Relaxed structures from a DFT study of an O vacancy near the interface of amorphous SiO2 on amorphous InGaZnO4 (model 2)

They can include metastable forms and reference structures, such as a clean host or a free molecule. Learned potentials proposed many of the starting structures, and made any amorphous part.

A periodic cell (Ga20In20O149Si35Zn20, charge +1, net moment 1 μB), relaxed in HSE06:
244
Lattice="11 0 0 0 11 0 0 0 26.7144" pbc="T T T"
O 3.462 8.988 0.072
In 10.964 9.012 0.077
O 6.978 1.5 0.173
Zn 9.044 1.172 0.268
In 8.57 5.94 0.352
O 7.38 4.028 0.462
O 6.878 9.416 0.61
O 6.698 6.821 0.711
Zn 5.89 0.08 0.785
Zn 10.765 3.469 0.839
O 9.729 10.508 0.985
Ga 2.542 10.494 1.064
Zn 2.63 7.521 1.208
O 9.635 7.746 1.255
O 3.939 6.235 1.714
O 4.269 10.955 1.704
O 9.493 2.349 1.848
Zn 2.415 2.515 1.827
O 1.417 9.159 1.773
O 1.668 0.807 2.161
O 1.058 4.016 2.194
In 8.393 9.246 2.234
O 9.114 5.31 2.267
Zn 10.577 0.688 2.483
Zn 10.655 6.639 2.524
In 7.919 3.436 2.646
In 5.703 6.604 2.607
O 1.481 6.848 2.945
O 3.626 3.363 2.966
In 2.821 5.234 3.215
O 6.638 2.021 3.416
O 7.442 7.624 3.412
Ga 4.589 10.264 3.418
O 8.951 10.766 3.533
Ga 1.676 8.596 3.635
O 6.755 5.053 3.674
O 3.56 8.757 3.684
O 6.402 10.179 3.662
In 0.091 3.582 3.972
Ga 8.46 5.964 3.963
Zn 4.845 2.395 4.065
O 0.173 1.591 4.244
Zn 1.936 0.793 4.31
Ga 7.385 0.651 4.427
O 4.438 6.24 4.423
O 3.897 0.602 4.48
O 9.159 4.047 4.48
O 10.027 6.767 4.51
O 0.944 9.989 4.617
O 1.568 4.657 5.121
Zn 6.904 8.674 5.096
Zn 10.085 0.05 5.174
Ga 5.721 5.131 5.367
Ga 3.736 7.701 5.463
O 1.818 7.769 5.545
O 4.574 3.64 5.63
O 8.644 1.313 5.658
O 5.063 8.991 5.934
O 6.687 6.702 6.1
O 8.329 9.543 6.09
O 6.189 0.935 6.225
Ga 2.782 3.62 6.172
In 0.249 6.365 6.178
O 2.354 1.808 6.256
O 7.04 4.206 6.432
In 4.338 0.038 6.514
In 9.012 3.21 6.461
Ga 1.124 9.467 6.471
O 0.03 10.954 6.924
O 4.003 6.663 7.037
O 9.56 5.29 7.129
Zn 7.864 0.362 7.3
Zn 6.15 2.665 7.289
Ga 7.747 5.77 7.337
O 2.735 9.859 7.256
Ga 0.901 1.481 7.415
O 10.892 3.009 7.388
O 10.885 8.313 7.442
Zn 5.597 7.737 7.483
Ga 9.056 8.815 7.579
O 2.817 4.12 7.919
O 8.039 2.246 8.155
O 1.072 6.09 8.19
O 8.209 7.377 8.338
Ga 2.98 5.963 8.377
O 4.429 0.609 8.582
Zn 10.974 4.501 8.653
O 8.383 10.097 8.778
Zn 3.335 2.51 8.901
O 5.404 3.058 9.021
O 5.444 8.748 9.034
O 1.661 1.451 9.087
O 7.179 5.247 9.074
Ga 0.66 7.812 9.249
In 3.566 9.698 9.178
O 2.572 7.74 9.546
Ga 8.602 2.679 9.837
O 4.165 5.756 9.824
Ga 8.698 6.171 9.826
Ga 5.647 4.646 9.928
Zn 9.817 10.558 10.041
O 9.486 4.372 10.14
O 0.49 9.56 10.051
O 9.967 1.493 10.17
O 10.307 7.069 10.23
In 7.023 8.95 10.313
In 5.284 1.34 10.418
Ga 0.693 1.974 10.536
O 3.705 2.627 10.871
O 1.047 3.78 10.876
O 7.353 2.136 11.115
O 3.473 10.549 11.057
Ga 3.681 7.06 11.154
O 7.86 7.123 11.18
O 6.084 10.627 11.296
O 8.704 9.726 11.53
Ga 2.741 3.885 11.695
In 1.557 10.093 11.747
O 5.919 4.741 11.752
Zn 10.579 4.654 11.924
O 5.28 7.858 11.873
O 0.917 1.082 12.112
O 2.987 5.658 12.257
In 9.636 7.937 12.252
O 2.686 8.242 12.286
In 7.6 0.381 12.455
Zn 6.902 3.376 12.684
O 10.761 6.299 12.831
In 6.668 6.411 12.774
In 4.369 9.625 12.756
Zn 1.439 7.042 13.202
O 0.291 9.043 13.302
O 6.171 1.816 13.495
O 2.602 3.407 13.466
O 10.329 3.42 13.602
O 8.068 4.701 13.554
O 8.139 7.57 13.829
O 2.422 10.467 13.796
O 8.931 0.651 13.886
In 0.958 2.09 13.896
O 5.571 10.463 14.174
In 3.451 5.081 14.286
O 5.267 6.213 14.419
Si 1.119 9.84 14.484
Si 9.168 4.049 14.574
Si 5.597 0.968 14.759
O 0.147 0.05 14.997
O 2.167 6.502 15.106
Si 9.511 10.933 15.171
O 4.155 1.523 15.257
Si 8.151 8.072 15.364
O 8.998 9.43 15.379
O 8.313 2.984 15.451
O 4.019 8.237 15.611
O 1.638 2.44 15.742
O 9.869 4.969 15.731
Si 5.287 7.234 15.71
O 6.588 8.144 15.805
O 1.425 8.909 15.759
O 6.59 1.109 16.045
Si 3.16 2.404 16.149
Si 2.52 7.776 16.064
O 3.87 3.979 16.169
O 9.17 0.734 16.522
Si 7.973 1.81 16.498
O 8.808 7.153 16.496
O 5.065 6.226 16.959
Si 9.416 5.783 17.052
Si 4.649 4.744 17.429
O 3.161 1.968 17.693
O 2.568 7.557 17.65
O 5.939 3.92 17.84
O 8.319 4.997 17.942
O 7.934 2.371 18.012
O 10.612 6.164 18.076
O 0.754 0.771 18.403
Si 7.408 3.801 18.508
O 3.647 4.816 18.669
Si 2.012 1.766 18.797
Si 2.573 7.935 19.218
O 9.868 9.757 19.204
O 1.366 3.156 19.305
Si 10.851 0.031 19.535
O 3.01 9.452 19.538
Si 10.859 6.557 19.626
O 1.1 7.57 19.756
O 2.879 1.083 19.983
O 3.609 7.025 20.039
O 7.34 3.846 20.12
Si 3.776 5.439 20.162
O 9.893 1.092 20.324
O 9.627 7.39 20.304
O 0.123 5.179 20.452
Si 9.246 8.957 20.513
O 0.942 10.507 20.627
Si 2.541 10.621 20.563
Si 1.227 4.008 20.669
O 5.228 5.234 20.769
O 7.651 9.031 20.87
O 2.634 4.724 21.042
Si 6.468 4.419 21.352
Si 9.378 0.501 21.747
O 9.782 9.896 21.771
O 7.763 0.476 21.89
O 0.874 2.983 21.864
O 3.143 10.57 22.039
O 7.335 5.448 22.244
O 5.601 9.902 22.217
Si 7.197 9.959 22.154
O 5.879 3.226 22.258
Si 8.798 5.93 22.731
O 10.054 1.338 22.927
O 8.951 7.514 23.001
Si 4.41 10.632 23.013
Si 0.293 2.327 23.204
O 4.935 1.094 23.459
Si 5.341 2.638 23.643
O 7.728 9.59 23.665
O 1.372 1.519 24.106
O 10.755 3.496 24.144
O 3.993 3.373 24.215
O 9.027 5.369 24.265
Si 8.809 8.534 24.261
O 0.752 5.873 24.356
O 3.961 9.88 24.358
O 3.022 7.37 24.67
O 6.508 2.904 24.756
Si 10.499 4.923 24.766
O 10.151 9.067 24.906
Si 3.914 8.584 25.3
Si 1.946 6.359 25.351
O 5.45 8.065 25.402
O 8.017 7.731 25.51
Si 1.257 1.376 25.723
Si 3.52 3.588 25.744
O 2.754 5.007 25.864
O 1.581 10.877 26.213
O 10.854 1.899 26.318
O 2.451 2.438 26.323
Si 6.435 2.982 26.382
O 10.27 4.924 26.372
Si 6.684 8.084 26.403
O 1.243 7.153 26.567
O 4.84 3.315 26.681

A periodic cell (Ga20In20O149Si35Zn20), relaxed in HSE06:
244
Lattice="11 0 0 0 11 0 0 0 26.7144" pbc="T T T"
O 6.883 1.248 0.039
O 1.321 6.935 0.014
O 3.518 9.055 0.118
In 10.98 9.055 0.084
Zn 8.918 1.049 0.162
O 7.143 3.782 0.439
Zn 10.592 3.364 0.59
O 6.732 6.765 0.649
Zn 5.869 0.009 1.043
O 6.791 9.338 1
O 9.703 10.514 0.974
Ga 2.518 10.527 1.101
Zn 2.722 7.598 1.283
O 9.919 7.846 1.405
O 9.373 2.301 1.682
Zn 2.239 2.625 1.704
Zn 10.954 6.231 1.686
O 4.031 6.289 1.726
O 1.468 9.157 1.798
O 4.186 10.994 1.828
O 0.837 4.102 1.941
O 9.016 5.31 1.909
O 1.567 0.879 2.076
In 8.593 9.174 2.296
Zn 10.473 0.764 2.434
In 7.909 3.483 2.577
In 5.82 6.666 2.564
O 3.428 3.384 2.938
O 1.455 6.758 2.911
O 6.578 2.064 3.341
In 2.941 5.341 3.28
O 7.506 7.67 3.42
Ga 4.505 10.249 3.531
O 8.912 10.824 3.53
O 6.822 5.114 3.625
Ga 1.518 8.507 3.629
Ga 8.656 6.047 3.664
O 3.445 8.764 3.731
O 6.315 10.237 3.761
In 0.17 3.678 3.868
Zn 4.762 2.44 3.963
Zn 1.868 0.759 4.143
O 0.175 1.68 4.201
O 9.221 4.097 4.329
Ga 7.326 0.71 4.388
O 4.498 6.336 4.427
O 3.791 0.665 4.478
O 10.01 6.836 4.564
O 0.86 9.996 4.576
Zn 10.061 0.144 5.144
O 1.606 4.677 5.094
Zn 6.883 8.711 5.105
Ga 5.797 5.193 5.296
O 4.577 3.73 5.514
O 1.754 7.801 5.54
Ga 3.697 7.782 5.458
O 8.587 1.391 5.606
O 5.006 9.087 5.939
O 8.276 9.623 6.124
O 6.124 1.024 6.248
Ga 2.823 3.672 6.164
In 0.205 6.404 6.157
O 6.63 6.775 6.157
O 2.45 1.86 6.384
In 9.025 3.283 6.36
O 7.061 4.26 6.397
Ga 1.082 9.518 6.442
In 4.234 0.187 6.527
O 0.016 0.036 6.884
O 3.919 6.779 7.046
O 9.534 5.31 7.146
Zn 7.82 0.413 7.262
Zn 6.18 2.734 7.284
O 10.892 3.058 7.334
Ga 7.733 5.834 7.327
O 2.677 9.923 7.264
Ga 0.909 1.537 7.413
Zn 5.535 7.814 7.476
O 10.862 8.39 7.467
Ga 9.034 8.876 7.584
O 2.854 4.191 7.911
O 8.067 2.301 8.118
O 1.035 6.133 8.184
Ga 2.948 6.026 8.381
O 8.221 7.426 8.354
O 4.395 0.649 8.619
Zn 10.908 4.551 8.596
O 8.357 10.155 8.795
Zn 3.314 2.559 8.892
O 5.412 3.106 9.014
O 1.626 1.517 9.11
O 7.173 5.295 9.071
O 5.414 8.773 9.068
Ga 0.633 7.86 9.244
In 3.538 9.735 9.173
O 2.541 7.778 9.562
Ga 8.593 2.724 9.808
O 4.157 5.811 9.827
Ga 8.689 6.216 9.829
Ga 5.638 4.696 9.924
Zn 9.809 10.604 10.037
O 9.482 4.413 10.143
O 0.474 9.604 10.073
O 9.943 1.537 10.209
O 10.301 7.11 10.254
In 7.026 9.004 10.3
In 5.287 1.386 10.408
Ga 0.671 2.015 10.568
O 3.715 2.68 10.867
O 1.039 3.804 10.946
O 7.35 2.183 11.104
O 3.46 10.574 11.069
Ga 3.676 7.101 11.162
O 7.853 7.171 11.191
O 6.085 10.675 11.31
O 8.704 9.768 11.541
Ga 2.744 3.914 11.713
O 5.931 4.787 11.754
In 1.55 10.122 11.767
Zn 10.565 4.694 11.935
O 5.271 7.892 11.908
O 0.909 1.112 12.141
O 2.994 5.689 12.272
In 9.636 7.976 12.258
O 2.679 8.274 12.3
In 7.626 0.433 12.444
Zn 6.918 3.42 12.678
In 6.67 6.457 12.785
In 4.378 9.673 12.758
O 10.748 6.333 12.853
Zn 1.44 7.057 13.192
O 0.286 9.077 13.326
O 6.223 1.852 13.514
O 2.632 3.429 13.488
O 10.334 3.457 13.648
O 8.072 4.73 13.593
O 2.423 10.495 13.823
O 8.931 0.668 13.915
In 0.968 2.13 13.917
O 8.15 7.598 13.858
O 5.577 10.499 14.193
In 3.478 5.106 14.293
O 5.286 6.234 14.448
Si 1.121 9.864 14.508
Si 9.172 4.084 14.618
Si 5.629 1.006 14.769
O 0.151 0.07 15.038
O 2.17 6.514 15.088
O 4.181 1.579 15.226
Si 9.513 10.959 15.202
Si 8.163 8.094 15.395
O 9.005 9.455 15.421
O 8.322 3.021 15.505
Si 5.303 7.25 15.743
O 4.025 8.239 15.656
O 1.663 2.478 15.761
O 9.871 5.001 15.784
O 6.597 8.171 15.832
O 1.436 8.919 15.777
O 6.593 1.153 16.081
Si 3.192 2.434 16.146
Si 2.517 7.769 16.067
O 3.897 4.008 16.201
Si 7.978 1.847 16.55
O 8.812 7.178 16.539
O 9.169 0.762 16.554
O 5.109 6.238 16.994
Si 9.42 5.812 17.11
Si 4.689 4.756 17.464
O 2.54 7.471 17.64
O 3.218 1.938 17.671
O 5.973 3.926 17.884
O 8.325 5.024 18.003
O 7.955 2.398 18.073
O 10.602 6.186 18.152
O 0.793 0.774 18.396
Si 7.428 3.827 18.586
O 3.718 4.815 18.724
Si 2.066 1.756 18.775
Si 2.598 7.888 19.198
O 9.923 9.742 19.219
O 1.457 3.173 19.252
O 3 9.432 19.415
Si 10.891 0.033 19.532
Si 10.891 6.521 19.713
O 1.169 7.493 19.812
O 2.933 1.054 19.954
O 3.683 7.041 20.027
O 7.355 3.908 20.203
Si 3.831 5.455 20.212
O 9.931 1.103 20.3
O 9.726 7.402 20.435
O 0.143 5.109 20.488
Si 2.587 10.577 20.491
Si 1.29 3.967 20.649
Si 9.332 8.967 20.558
O 0.991 10.505 20.611
O 5.261 5.274 20.885
O 7.74 9.011 20.915
O 2.661 4.739 21.056
Si 6.452 4.376 21.468
Si 9.398 0.565 21.739
O 7.779 0.492 21.849
O 1.011 2.822 21.756
O 9.846 9.962 21.787
O 3.244 10.416 21.924
O 5.772 3.096 22.183
Si 7.286 9.957 22.182
O 5.7 9.784 22.294
O 7.237 5.246 22.572
O 10.024 1.511 22.88
Si 4.43 10.483 22.987
Si 0.468 2.207 23.137
O 4.892 0.962 23.427
O 8.706 7.298 23.441
O 9.64 4.921 23.453
Si 5.254 2.51 23.576
Si 8.269 5.759 23.712
O 7.914 9.689 23.66
O 1.336 1.117 23.982
O 3.89 3.224 24.137
O 0.521 3.414 24.193
O 0.98 5.933 24.339
O 3.878 9.741 24.291
Si 8.876 8.607 24.394
Si 10.83 4.812 24.523
O 6.41 2.789 24.699
O 10.34 9.036 24.832
O 3.23 7.236 24.911
Si 4.011 8.58 25.386
Si 2.084 6.246 25.481
O 5.597 8.267 25.484
Si 1.127 1.176 25.607
Si 3.408 3.364 25.671
O 8.158 8.202 25.805
O 2.798 4.827 25.928
O 10.692 1.726 26.1
O 10.26 4.812 26.05
O 2.281 2.274 26.205
O 1.485 10.736 26.241
Si 6.281 2.707 26.322
In 8.149 5.491 26.392
O 4.684 2.95 26.617
Si 6.758 8.181 26.582

A periodic cell (Ga40In40O299Si70Zn40, charge +2), relaxed in HSE06:
489
Lattice="11 11 0 -11 11 0 0 0 26.7144" pbc="T T T"
In -2.695 5.706 0.052
In -0.02 9.065 0.098
O 3.52 9.057 0.103
O 6.952 12.398 0.122
In 0.043 20.083 0.134
O -7.48 9.083 0.153
Zn -1.98 12.208 0.239
Zn 9.033 12.157 0.234
O -4.022 12.565 0.225
In -2.403 17.011 0.344
O -3.769 3.891 0.517
O -3.657 15.101 0.5
Zn -0.304 3.541 0.649
Zn -0.326 14.589 0.565
O 6.686 6.823 0.724
O 6.903 9.417 0.678
O -4.285 6.93 0.754
Zn 5.872 11.047 0.846
O -4.163 9.522 0.882
O 9.742 10.531 1.016
O -1.244 10.611 0.984
Zn -5.079 11.206 0.987
Ga -8.434 10.559 1.127
Ga 2.55 10.557 1.104
Zn 2.66 7.577 1.221
Zn 2.676 18.579 1.234
O -1.318 18.78 1.251
O -1.23 7.917 1.385
O 3.972 6.278 1.706
Zn 2.316 13.626 1.717
O 3.968 17.273 1.719
O -1.511 2.395 1.755
Zn 2.338 2.589 1.762
O 1.467 9.207 1.795
O 4.262 10.997 1.762
O -6.748 11.062 1.805
O -1.488 13.472 1.759
O 1.45 20.2 1.82
O 0.984 4.082 2.049
O -1.96 5.354 2.049
O 0.959 15.116 1.961
O 1.663 11.893 2.15
O -9.357 11.873 2.166
O -1.828 16.339 2.21
In -2.507 9.285 2.291
In 8.438 9.273 2.264
Zn -0.299 6.58 2.357
Zn -0.423 11.778 2.434
Zn -0.44 0.77 2.466
Zn -0.298 17.67 2.509
In -3.104 3.445 2.598
In 5.718 6.648 2.625
In -5.268 6.689 2.605
In -3.096 14.46 2.617
O 1.501 6.865 2.925
O -7.458 14.384 2.959
O 3.484 14.374 2.983
O 1.515 17.886 2.953
In 2.844 5.288 3.204
In 2.867 16.301 3.234
O 7.474 7.65 3.414
O -4.39 13.05 3.393
O 6.603 13.045 3.398
O -3.535 7.669 3.456
Ga -6.421 10.305 3.486
Ga 4.576 10.28 3.461
O 8.933 10.824 3.537
O -2.064 10.869 3.538
O -4.248 5.096 3.636
Ga 1.647 8.619 3.629
O -7.442 8.795 3.718
O 3.546 8.777 3.711
O 6.39 10.196 3.687
O -4.226 16.087 3.659
Ga 1.675 19.635 3.67
Ga -2.514 6.005 3.803
O -4.623 10.229 3.764
In 0.067 14.655 3.778
In 0.085 3.65 3.862
Ga -2.512 16.985 3.93
Zn -6.195 13.43 4.034
Zn 4.799 13.432 4.008
O 0.151 1.666 4.228
O 0.162 12.686 4.198
Zn -9.083 11.864 4.316
Zn 1.925 11.865 4.271
O -1.856 4.072 4.37
O 4.452 6.279 4.421
O -0.925 6.706 4.404
Ga 7.351 11.691 4.43
O -1.838 15.092 4.432
O 4.446 17.298 4.428
O 3.883 11.639 4.489
O -7.126 11.653 4.525
Ga -3.635 11.704 4.451
O -0.953 17.797 4.48
O 0.935 10.041 4.605
O 0.935 21.042 4.632
O 1.554 4.684 5.079
Zn -4.105 8.704 5.123
Zn 6.901 8.704 5.106
Zn -0.897 11.142 5.14
O 1.531 15.683 5.06
Zn 10.082 11.109 5.157
Ga 5.738 16.163 5.329
Ga -5.272 16.159 5.358
Ga -7.27 7.745 5.482
Ga 3.721 7.744 5.456
O 1.795 7.806 5.53
O 1.803 18.809 5.55
O 8.628 12.356 5.641
O -6.441 14.684 5.594
O 4.553 14.692 5.572
O -2.359 12.373 5.659
O 5.054 9.029 5.943
O -5.953 9.032 5.973
Ga 2.767 3.66 6.145
In 0.242 6.386 6.116
O -4.359 6.733 6.131
O 6.676 6.737 6.108
O -2.68 9.587 6.102
O 8.326 9.575 6.093
Ga 2.76 14.653 6.121
O 6.182 11.962 6.224
O 2.342 12.844 6.243
In 0.258 17.379 6.153
O -4.808 11.98 6.25
O -8.678 12.858 6.251
In -1.991 3.26 6.387
O -3.96 4.23 6.401
In -1.961 14.262 6.428
O -3.954 15.239 6.419
Ga 1.104 9.514 6.454
In -6.658 11.07 6.535
In 4.32 11.08 6.513
Ga 1.103 20.516 6.483
O 0 0.001 6.925
O 0.015 11.007 6.908
O 3.978 6.703 7.025
O -1.458 5.329 7.081
O -1.443 16.33 7.105
O 3.965 17.712 7.051
O 2.716 9.89 7.248
Ga -3.268 5.801 7.32
O -8.287 9.902 7.268
Zn -3.115 11.401 7.296
Zn 7.871 11.399 7.289
Zn -4.82 13.698 7.296
Zn 6.163 13.694 7.276
Ga -3.256 16.805 7.333
Ga 0.876 1.53 7.404
O -0.143 3.048 7.373
O -0.126 8.351 7.426
Ga 0.899 12.523 7.409
O -0.116 14.045 7.41
O -0.12 19.348 7.45
Zn -5.425 7.754 7.505
Zn 5.576 7.763 7.48
Ga -1.95 8.846 7.577
Ga -1.946 19.845 7.578
O 2.818 4.151 7.898
O 2.806 15.146 7.877
O -2.939 13.29 8.148
O 8.041 13.286 8.124
O 1.051 6.116 8.153
O 1.058 17.117 8.186
O -2.796 7.406 8.337
O -2.787 18.408 8.346
Ga 2.962 5.991 8.363
Ga 2.961 16.975 8.372
Zn -0.075 4.553 8.604
O -6.586 11.634 8.594
O 4.42 11.623 8.579
Zn -0.04 15.537 8.652
O -2.619 10.127 8.786
O 8.375 10.126 8.779
Zn -7.673 13.539 8.883
Zn 3.333 13.551 8.88
O 5.429 8.753 9.046
O -5.593 14.081 9.016
O 5.393 14.08 9.001
O -3.837 5.276 9.06
O -5.574 8.768 9.054
O -9.356 12.491 9.073
O 1.664 12.484 9.081
O -3.82 16.274 9.07
Ga 0.646 7.832 9.22
In -7.454 9.719 9.181
In 3.552 9.71 9.164
Ga 0.65 18.836 9.247
O 2.558 7.747 9.526
O 2.559 18.76 9.561
Ga -2.408 2.708 9.807
O 4.164 5.777 9.808
Ga -2.318 6.202 9.818
Ga -2.388 13.705 9.831
O 4.135 16.755 9.827
Ga -2.306 17.197 9.829
Ga -5.354 15.669 9.921
Ga 5.635 15.664 9.918
O 0.497 9.584 10.031
Zn -1.173 10.58 10.034
Zn 9.821 10.581 10.031
O -1.526 4.403 10.119
O -1.513 15.402 10.145
O 0.488 20.582 10.056
O -1.054 1.517 10.166
O -0.702 7.097 10.219
O -1.031 12.515 10.19
O -0.692 18.087 10.242
In -3.969 8.979 10.295
In 7.032 8.978 10.291
In -5.718 12.365 10.413
In 5.272 12.352 10.404
Ga 0.675 1.991 10.524
Ga 0.701 12.993 10.535
O 1.029 3.787 10.894
O -7.3 13.647 10.856
O 3.705 13.653 10.859
O 1.048 14.797 10.892
O 3.475 10.56 11.047
Ga 3.676 7.067 11.141
O -7.54 10.57 11.06
O -3.64 13.162 11.111
O 7.344 13.166 11.093
O -3.153 7.147 11.178
O -3.147 18.15 11.183
Ga 3.662 18.076 11.151
O -4.914 10.65 11.292
O 6.091 10.645 11.286
O -2.291 9.744 11.526
O 8.711 9.745 11.526
Ga 2.725 3.886 11.687
In 1.559 10.1 11.735
Ga 2.746 14.905 11.697
O -5.073 15.753 11.746
O 5.908 15.761 11.745
In -9.451 10.103 11.76
Zn -0.442 4.671 11.907
O -5.736 7.864 11.871
O 5.268 7.86 11.885
Zn -0.415 15.685 11.922
O 0.89 1.087 12.098
O 0.933 12.095 12.11
O 2.981 5.658 12.245
In -1.376 7.95 12.248
O 2.675 8.246 12.259
O 2.971 16.679 12.267
In -1.371 18.954 12.255
O 2.679 19.261 12.297
In -3.38 11.409 12.43
In 7.621 11.414 12.423
In -6.624 9.641 12.731
In 4.374 9.636 12.742
Zn -4.092 14.391 12.689
Zn 6.892 14.392 12.672
O -0.259 6.31 12.823
In -4.351 6.431 12.773
In -4.345 17.428 12.769
O -0.253 17.318 12.853
Zn 1.431 7.039 13.164
Zn 1.428 18.067 13.209
O 0.294 9.048 13.29
O 0.283 20.041 13.325
O 2.585 3.398 13.458
O -4.826 12.817 13.485
O 6.191 12.814 13.48
O 2.609 14.423 13.47
O -0.697 3.449 13.601
O -2.962 4.72 13.567
O -0.65 14.466 13.631
O -2.931 15.723 13.573
O -2.875 7.571 13.831
O -8.593 10.481 13.806
O 2.442 10.45 13.788
O -2.875 18.577 13.837
In 0.917 2.105 13.87
O -2.043 11.675 13.861
O 8.938 11.676 13.875
In 0.959 13.108 13.888
O -5.439 10.453 14.171
O 5.576 10.457 14.174
In 3.435 5.068 14.269
In 3.44 16.103 14.291
O 5.257 6.186 14.422
O -5.764 6.254 14.429
Si 1.133 9.832 14.471
Si 1.111 20.849 14.5
Si -1.855 4.073 14.581
Si -1.828 15.074 14.589
Si -5.404 11.961 14.743
Si 5.607 11.967 14.74
O -10.872 11.045 15.013
O 0.167 11.048 14.98
O 2.144 6.488 15.068
Si -1.469 10.934 15.136
O 2.158 17.517 15.133
Si 9.494 10.952 15.166
O -6.846 12.516 15.24
O 4.157 12.532 15.202
O -2.009 9.443 15.338
Si -2.85 8.08 15.363
O 8.943 9.462 15.377
O -2.682 13.983 15.433
Si -2.874 19.09 15.365
O -2.702 2.995 15.45
O 4.008 8.195 15.641
O 1.6 2.398 15.721
Si -5.715 7.237 15.747
Si 5.271 7.192 15.722
O -6.989 8.236 15.739
O 1.639 13.441 15.739
O -1.157 4.983 15.75
O -4.409 8.143 15.825
O 6.571 8.104 15.831
O 1.426 8.899 15.751
O -1.16 15.982 15.796
O 1.424 19.927 15.785
Si 2.494 7.74 16.049
O -4.4 12.095 16.022
O 6.578 12.123 16.044
Si -7.878 13.358 16.124
Si 3.17 13.392 16.117
Si 2.495 18.777 16.11
O 3.804 3.944 16.16
O 3.87 14.969 16.163
O -2.161 7.192 16.503
O -1.808 11.727 16.492
O 9.156 11.746 16.523
Si -3.011 12.79 16.459
Si 7.961 12.826 16.5
O -2.173 18.208 16.513
O -5.902 6.195 16.976
O 5.063 6.164 16.962
Si -1.621 5.797 17.071
Si -1.679 16.806 17.081
Si 4.617 4.682 17.404
Si 4.643 15.721 17.431
O 2.51 7.46 17.625
O 3.192 12.897 17.645
O -7.89 12.861 17.654
O 2.442 18.528 17.704
O -5.114 14.8 17.776
O -2.78 5.027 17.895
O 5.892 14.862 17.892
O -2.831 16.027 17.897
O -3.03 13.356 17.972
O 7.938 13.386 18.016
O -0.464 6.125 18.153
O -0.597 17.19 18.256
O 0.761 11.713 18.371
Si -3.647 14.749 18.441
Si -3.616 3.805 18.519
O -10.256 11.628 18.502
O 3.611 15.835 18.645
O 3.652 4.744 18.669
Si 2.04 12.683 18.742
Si -9.005 12.687 18.794
Si 2.55 7.859 19.187
O -1.151 9.73 19.23
O 1.423 14.098 19.241
O 1.352 3.094 19.257
Si 2.507 18.903 19.267
O 3.001 9.382 19.46
Si -0.146 10.992 19.521
O -1.013 20.524 19.485
O -8.071 9.419 19.585
Si -0.163 6.501 19.702
Si 10.894 10.925 19.69
O 1.107 7.487 19.776
Si -0.116 17.422 19.753
O 2.902 12.001 19.934
O 1.028 18.52 19.86
O 3.614 6.975 20.001
O -8.102 12.05 19.981
O -3.631 3.86 20.129
Si 3.778 5.392 20.147
O -3.69 14.773 20.051
Si 3.789 16.414 20.149
O 3.538 17.995 20.082
O -1.051 12.093 20.316
O -1.327 7.381 20.423
O 9.858 11.966 20.386
O 0.125 5.099 20.485
Si 2.548 10.537 20.505
O 0.156 16.028 20.496
Si 1.239 3.932 20.64
Si -1.718 8.944 20.577
O 0.954 10.441 20.585
Si -8.415 10.616 20.633
Si 1.317 14.868 20.645
O 5.259 16.246 20.703
O -10.014 10.519 20.819
O -5.755 16.237 20.751
O -1.311 18.173 20.848
Si -1.669 19.934 20.851
O 2.648 4.653 21.018
O -3.303 9.01 20.961
O 2.677 15.649 21.032
O 7.737 8.952 21.11
Si -4.442 15.505 21.264
Si 6.496 15.46 21.353
Si -1.59 11.543 21.749
O 0.951 2.825 21.782
O -1.174 9.937 21.799
O 1.005 13.796 21.79
O -3.424 16.679 21.786
O -3.207 11.506 21.855
Si 9.384 11.556 21.883
O 9.836 9.942 22.034
O 3.149 10.438 21.976
O 7.77 11.468 21.988
O -7.729 10.578 22.059
O -3.667 5.502 22.221
Si -3.72 9.985 22.218
O 5.875 14.265 22.239
O -5.311 9.89 22.349
O 5.609 9.865 22.276
Si 7.189 9.977 22.31
Si -2.057 17.321 22.258
O -4.899 14.46 22.381
O -0.969 12.469 22.911
O -0.974 1.522 22.979
Si 4.366 10.618 22.989
O -1.203 16.233 23.032
Si -6.491 10.707 23.066
Si 0.458 2.272 23.203
Si 0.411 13.263 23.181
O -2.06 18.588 23.186
O 4.843 12.119 23.303
O -5.943 12.206 23.345
O -1.436 4.944 23.413
O -2.162 7.38 23.388
Si -2.769 5.875 23.509
Si 5.294 13.636 23.586
O -3.109 9.718 23.703
Si -5.56 13.737 23.653
O 7.7 9.659 23.83
O -9.616 12.233 24.044
O 1.377 12.313 24.061
O 0.257 14.538 24.144
O 0.462 3.496 24.23
O -6.95 14.413 24.191
O 3.952 14.38 24.157
O 0.867 6.017 24.286
O 0.951 17.058 24.255
Si -2.102 8.646 24.396
O 3.941 9.938 24.373
Si -0.279 16.017 24.361
Si -2.195 19.631 24.419
Si -0.274 4.89 24.506
O -6.993 10.062 24.451
O 3.113 7.399 24.723
O 6.439 13.771 24.733
O -4.438 13.966 24.811
O 3.187 18.486 24.754
O -3.516 5.631 24.888
O -0.674 9.155 24.868
O -0.844 20.169 24.995
Si 3.948 8.649 25.332
Si 2.002 6.401 25.367
O 5.504 8.168 25.402
Si -6.974 8.742 25.383
Si 2.081 17.457 25.356
O -5.414 8.333 25.479
O -2.965 18.736 25.588
Si 1.246 1.312 25.675
Si 3.508 3.584 25.709
Si 1.216 12.352 25.684
Si 3.481 14.589 25.687
O -2.827 8.161 25.793
O -1.004 16.027 25.831
O 2.814 16.055 25.837
O 2.765 5.007 25.857
O -0.827 4.901 26.046
O -0.171 1.857 26.224
O -0.209 12.924 26.192
O -8.556 13.401 26.231
O 2.359 13.485 26.241
O -9.442 10.844 26.276
O 1.564 10.899 26.268
Si 6.352 13.862 26.355
Si -4.579 14.032 26.429
Si 6.679 8.109 26.462
O 1.289 7.158 26.595
Si -4.24 8.269 26.557
O 4.759 14.203 26.639
O 1.307 18.191 26.568
O -6.189 14.311 26.679
